Relaxed structures from a DFT study of the recoil ejection of O from the surface of initially bare TiN(100), then modified (N replaced by 2 O: 1.4 per nm²)

They can include metastable forms, forms that only their symmetry keeps from distorting, and reference structures, such as a clean host or a free molecule. Many lattices were held, and may come from another functional. Learned potentials proposed many of the starting structures, and made any amorphous part.

A slab (31 N, 2 O and 32 Ti atoms), relaxed in r2SCAN with the first 32 atoms held:
65
Lattice="8.4487 0 0 0 8.4487 0 0 0 22.5" pbc="T T F"
N 0 0 2
Ti 2.112 0 2
N 4.224 0 2
Ti 6.337 0 2
Ti 0 2.112 2
N 2.112 2.112 2
Ti 4.224 2.112 2
N 6.337 2.112 2
N 0 4.224 2
Ti 2.112 4.224 2
N 4.224 4.224 2
Ti 6.337 4.224 2
Ti 0 6.337 2
N 2.112 6.337 2
Ti 4.224 6.337 2
N 6.337 6.337 2
Ti 0 0 4.112
N 2.112 0 4.112
Ti 4.224 0 4.112
N 6.337 0 4.112
N 0 2.112 4.112
Ti 2.112 2.112 4.112
N 4.224 2.112 4.112
Ti 6.337 2.112 4.112
Ti 0 4.224 4.112
N 2.112 4.224 4.112
Ti 4.224 4.224 4.112
N 6.337 4.224 4.112
N 0 6.337 4.112
Ti 2.112 6.337 4.112
N 4.224 6.337 4.112
Ti 6.337 6.337 4.112
Ti 6.379 4.224 6.209
N 8.443 4.224 6.247
N 0.004 0 6.279
Ti 2.114 0 6.284
N 4.222 0 6.268
Ti 6.335 0 6.317
N 2.111 2.109 6.261
Ti 4.236 2.123 6.297
N 6.335 2.116 6.265
Ti 8.439 2.18 6.26
Ti 2.067 4.224 6.257
N 4.22 4.224 6.284
N 2.111 6.339 6.261
Ti 4.236 6.326 6.297
N 6.335 6.332 6.265
Ti 8.439 6.269 6.26
Ti 0.037 0 8.294
Ti 4.197 0 8.311
Ti 6.347 2.007 8.3
Ti 2.11 2.087 8.293
Ti 4.145 4.224 8.298
O 6.349 4.224 8.341
Ti 2.11 6.361 8.293
Ti 6.347 6.442 8.3
N 8.441 2.107 8.392
N 2.131 4.224 8.414
N 8.441 6.341 8.392
N 2.107 0 8.463
N 6.345 0 8.49
N 4.241 2.139 8.465
N 4.241 6.309 8.465
Ti 0.04 4.224 8.885
O 8.38 4.222 10.537
